Relaxed structures: Fm-3m Cu(111) on Pnma SrCaSi(100)

8 cells of Cu(111) on 1 of SrCaSi(100), with [10-1] along [010]; the film is strained by +4.1% and −2.7% in the plane and −0.2% along its normal. The learned potential PET-MAD placed the film on the substrate, for up to three pairs of terminations. DFT then relaxed up to 6 Å on each side of the interface, with the rest of the substrate held and the rest of the film rigid, and the same atoms of each slab alone.

The interface (Ca12Cu48Si12Sr12), relaxed in r2SCAN+rVV10:
84
Lattice="4.911 0 0 0 9.1053 0 0 0 50.4" pbc="T T F"
Sr 1.228 7.402 7.392
Ca 1.222 3.647 8.024
Si 3.684 5.574 8.636
Si 1.226 0.948 9.213
Ca 3.684 8.548 9.788
Sr 3.685 2.92 10.746
Sr 1.229 6.197 11.119
Ca 1.227 0.663 12.2
Si 3.683 8.139 12.834
Si 1.228 3.587 13.107
Ca 3.683 5.227 13.795
Sr 3.683 1.633 14.814
Sr 1.228 7.472 15.16
Ca 1.228 3.878 16.179
Si 3.683 5.519 16.867
Si 1.228 0.966 17.14
Ca 3.683 8.431 17.828
Sr 3.683 2.92 18.847
Sr 1.228 6.186 19.193
Ca 1.228 0.674 20.212
Si 3.683 8.139 20.9
Si 1.228 3.587 21.173
Ca 3.683 5.227 21.861
Sr 3.683 1.633 22.88
Sr 1.228 7.472 23.226
Ca 1.228 3.878 24.245
Si 3.683 5.519 24.933
Si 1.228 0.966 25.206
Ca 3.689 8.404 25.828
Sr 3.692 2.913 26.927
Sr 1.242 6.12 27.4
Ca 1.24 0.469 28.27
Si 3.696 8.037 28.71
Si 1.266 3.513 29.519
Ca 3.72 5.493 30.318
Sr 3.706 1.61 30.489
Cu 1.403 3.66 32.011
Cu 3.943 8.183 32.835
Cu 3.888 3.656 32.894
Cu 0.254 5.907 32.891
Cu 2.683 5.898 32.946
Cu 1.492 8.198 32.853
Cu 0.295 1.412 32.983
Cu 2.699 1.362 33.07
Cu 0.279 4.457 34.875
Cu 2.707 4.454 34.914
Cu 1.48 6.742 34.918
Cu 3.946 6.742 34.91
Cu 0.264 9.016 34.905
Cu 2.721 8.978 34.945
Cu 3.957 2.213 34.965
Cu 1.493 2.255 34.954
Cu 3.953 5.302 36.941
Cu 1.494 0.749 36.952
Cu 3.951 0.746 36.964
Cu 0.268 3.039 36.973
Cu 2.727 3.03 36.979
Cu 1.494 5.303 36.952
Cu 0.264 7.58 36.957
Cu 2.723 7.564 36.969
Cu 0.268 1.581 39
Cu 2.724 1.581 39
Cu 1.496 3.857 39
Cu 3.951 3.857 39
Cu 0.268 6.134 39
Cu 2.724 6.134 39
Cu 1.496 8.41 39
Cu 3.951 8.41 39
Cu 0.266 0.127 41.023
Cu 2.722 0.127 41.023
Cu 1.494 2.403 41.023
Cu 3.95 2.403 41.023
Cu 0.266 4.679 41.023
Cu 2.722 4.679 41.023
Cu 1.494 6.956 41.023
Cu 3.95 6.956 41.023
Cu 1.495 0.947 43.037
Cu 3.951 0.947 43.037
Cu 0.268 3.223 43.037
Cu 2.723 3.223 43.037
Cu 1.495 5.499 43.037
Cu 3.951 5.499 43.037
Cu 0.268 7.776 43.037
Cu 2.723 7.776 43.037

The strained slab of Fm-3m Cu(111) alone (Cu48), relaxed in r2SCAN+rVV10:
48
Lattice="4.911 0 0 0 9.1053 0 0 0 24" pbc="T T F"
Cu 0.275 1.367 6.936
Cu 2.731 1.367 6.936
Cu 1.503 3.644 6.936
Cu 3.959 3.644 6.936
Cu 0.274 5.92 6.936
Cu 2.729 5.92 6.937
Cu 1.502 8.195 6.936
Cu 3.958 8.196 6.936
Cu 1.501 2.193 8.946
Cu 3.957 2.192 8.947
Cu 0.276 4.47 8.947
Cu 2.732 4.469 8.947
Cu 1.502 6.745 8.947
Cu 3.958 6.746 8.947
Cu 0.274 9.023 8.946
Cu 2.73 9.021 8.947
Cu 1.503 0.749 10.98
Cu 3.958 0.748 10.981
Cu 0.273 3.025 10.981
Cu 2.728 3.025 10.981
Cu 1.502 5.301 10.981
Cu 3.957 5.301 10.981
Cu 0.274 7.578 10.981
Cu 2.73 7.578 10.981
Cu 0.274 1.579 13.012
Cu 2.73 1.579 13.012
Cu 1.502 3.855 13.012
Cu 3.957 3.855 13.012
Cu 0.274 6.131 13.012
Cu 2.73 6.131 13.012
Cu 1.502 8.408 13.012
Cu 3.957 8.408 13.012
Cu 0.272 0.124 15.036
Cu 2.728 0.124 15.036
Cu 1.5 2.401 15.036
Cu 3.955 2.401 15.036
Cu 0.272 4.677 15.036
Cu 2.728 4.677 15.036
Cu 1.5 6.953 15.036
Cu 3.955 6.953 15.036
Cu 1.501 0.944 17.05
Cu 3.957 0.944 17.05
Cu 0.274 3.221 17.05
Cu 2.729 3.221 17.05
Cu 1.501 5.497 17.05
Cu 3.957 5.497 17.05
Cu 0.274 7.773 17.05
Cu 2.729 7.773 17.05
